Relaxed surfaces of Ca2GeAl3 (Cm)

Miller indices refer to the conventional cell with roughly a = 11.2 Å, b = 4.5 Å, c = 8.0 Å, beta = 135.7°. A slab's termination, or an adsorbate's site, needn't be the most stable one. Unless it was free, the lattice is the bulk crystal's, which may come from another functional.

A (20-1) slab (9 Al, 6 Ca and 3 Ge atoms), relaxed in r2SCAN with the first 6 atoms held:
18
Lattice="4.4447 0 0 2.2224 5.3595 0 0 0 29.5926" pbc="T T F"
Ca 2.222 4.515 13.061
Ge 2.222 1.396 13.165
Al 4.445 2.375 14.299
Al 4.445 5.059 15.267
Al 4.445 0.616 16.38
Ca 2.222 2.87 16.531
Ca 4.445 4.1 7.477
Ge 4.445 0.932 7.673
Al 2.222 1.812 8.771
Al 2.222 4.455 9.711
Al 4.445 5.354 10.838
Ca 4.445 2.22 10.909
Ca 4.445 5.131 18.648
Ge 4.445 1.994 18.698
Al 2.222 2.927 19.849
Al 4.445 0.178 20.802
Al 2.222 1.085 21.893
Ca 4.445 3.299 22.15
